Relaxed structures: CdSe/Zn0.5625Mg0.4375Se0.3125Te0.6875 on ZnTe(110)

Each layer is strained to the substrate's lattice, and an alloy is one quasirandom cell.

Bulk Zn0.5625Mg0.4375Se0.3125Te0.6875, strained in its (110) plane (7 Mg, 5 Se, 11 Te and 9 Zn atoms), relaxed in r2SCAN+rVV10:
32
Lattice="8.6083 0 0 0 12.174 0 0 0 8.6491" pbc="T T T"
Se 2.133 4.552 1.013
Zn 4.213 5.95 1.024
Se 6.565 10.728 1.022
Te 2.081 10.773 1.048
Zn 8.52 0.094 1.055
Te 6.465 4.511 1.074
Zn 0.083 5.95 1.058
Mg 4.467 0.046 1.155
Se 8.538 1.511 3.115
Mg 2.121 2.955 3.06
Mg 6.506 9.205 3.107
Se 4.373 1.612 3.189
Zn 6.502 2.934 3.191
Te 8.596 7.421 3.226
Te 4.328 7.494 3.152
Mg 2.123 9.105 3.232
Mg 4.306 0.165 5.305
Mg 8.579 0.278 5.427
Te 6.536 4.398 5.4
Zn 8.583 6.036 5.449
Te 2.047 4.43 5.455
Mg 4.303 6.022 5.476
Te 2.106 10.7 5.462
Te 6.477 10.654 5.48
Te 4.286 1.663 7.605
Zn 6.57 2.984 7.607
Te 8.605 7.578 7.608
Zn 2.111 9.173 7.608
Se 8.606 1.583 7.699
Zn 2.025 3.049 7.7
Te 4.305 7.688 7.683
Zn 6.5 9.196 7.701

A superlattice of the two layers (32 Cd, 14 Mg, 42 Se, 22 Te and 18 Zn atoms), relaxed in r2SCAN:
128
Lattice="8.6083 0 0 0 12.174 0 0 0 34.6843" pbc="T T T"
Se 6.48 10.566 1.018
Cd 8.597 12.17 1.019
Se 2.117 4.464 1.068
Se 6.472 4.466 1.058
Cd 4.293 5.983 1.103
Cd 8.598 6.042 1.11
Se 2.103 10.564 1.052
Cd 4.291 12.058 1.103
Cd 2.148 2.948 3.25
Cd 6.443 2.95 3.236
Cd 2.143 9.05 3.232
Cd 6.449 9.06 3.213
Se 4.296 1.405 3.285
Se 8.599 1.418 3.257
Se 4.299 7.512 3.274
Se 8.598 7.521 3.297
Se 2.149 4.469 5.428
Se 6.445 4.469 5.412
Se 6.447 10.546 5.42
Se 2.146 10.553 5.419
Cd 8.598 12.087 5.439
Cd 4.298 6.017 5.461
Cd 8.6 6.002 5.464
Cd 4.299 12.091 5.468
Se 4.298 1.434 7.631
Se 8.604 1.423 7.621
Cd 2.143 2.971 7.612
Cd 6.454 2.965 7.588
Se 4.301 7.518 7.638
Se 8.602 7.512 7.637
Cd 2.145 9.052 7.597
Cd 6.454 9.059 7.614
Se 2.147 4.466 9.804
Se 6.454 4.468 9.769
Cd 4.301 6.007 9.816
Cd 8.604 6.01 9.818
Se 2.146 10.571 9.769
Se 6.455 10.564 9.803
Cd 4.302 12.101 9.805
Cd 8.603 12.111 9.818
Cd 6.458 2.953 11.932
Cd 2.147 9.061 11.931
Se 4.301 1.42 11.99
Se 8.607 1.409 12.024
Cd 2.146 2.962 11.984
Se 4.302 7.528 11.984
Se 8.603 7.529 11.986
Cd 6.453 9.07 11.989
Se 2.146 4.503 14.143
Se 6.459 4.516 14.068
Se 2.146 10.527 14.132
Cd 0 6.05 14.18
Cd 4.301 6.042 14.177
Se 6.455 10.532 14.206
Cd 0.003 12.078 14.219
Cd 4.294 12.068 14.158
Cd 6.464 2.981 16.201
Se 4.295 1.482 16.278
Cd 2.134 3.019 16.33
Cd 2.146 9.039 16.326
Se 8.604 1.442 16.391
Se 0.001 7.475 16.422
Se 4.313 7.498 16.399
Cd 6.475 9.073 16.43
Se 2.162 4.652 18.44
Zn 0.086 6.019 18.406
Zn 4.223 6.048 18.382
Zn 8.522 0.139 18.479
Mg 4.46 0.173 18.452
Te 6.455 4.593 18.481
Se 6.536 10.835 18.462
Te 2.112 10.863 18.459
Se 8.558 1.597 20.51
Se 4.375 1.692 20.527
Mg 2.133 3.046 20.462
Te 4.334 7.614 20.489
Mg 6.514 9.3 20.508
Zn 6.506 3.007 20.584
Te 8.605 7.514 20.573
Mg 2.127 9.209 20.64
Mg 4.322 0.245 22.65
Mg 8.598 0.364 22.819
Te 2.065 4.528 22.835
Te 6.54 4.479 22.787
Mg 4.319 6.116 22.796
Zn 8.586 6.12 22.8
Te 2.123 10.792 22.866
Te 6.495 10.753 22.862
Te 4.291 1.724 24.971
Zn 6.567 3.057 25.002
Te 0.008 7.664 24.964
Te 4.323 7.759 25.026
Zn 2.136 9.246 25.003
Se 0.008 1.674 25.072
Zn 2.042 3.135 25.074
Zn 6.508 9.28 25.066
Se 2.143 4.634 27.038
Zn 4.216 6.04 27.033
Se 6.569 10.811 27.036
Zn 8.527 0.175 27.066
Te 6.469 4.598 27.112
Zn 0.092 6.039 27.063
Te 2.078 10.834 27.102
Mg 4.456 0.098 27.176
Se 8.55 1.602 29.117
Mg 2.132 3.035 29.081
Mg 6.517 9.276 29.102
Se 4.373 1.683 29.198
Zn 6.5 3.009 29.225
Te 0.003 7.502 29.238
Te 4.324 7.599 29.153
Mg 2.122 9.211 29.324
Mg 4.32 0.261 31.329
Mg 8.577 0.373 31.413
Mg 4.307 6.089 31.442
Zn 8.584 6.07 31.435
Te 6.481 10.758 31.449
Te 2.069 4.491 31.477
Te 6.524 4.452 31.464
Te 2.114 10.819 31.549
Te 8.586 7.694 33.53
Se 8.604 1.691 33.644
Te 4.286 7.767 33.626
Zn 6.456 9.251 33.628
Te 4.299 1.705 33.671
Zn 2.04 3.097 33.726
Zn 6.562 3.082 33.732
Zn 2.108 9.249 33.675
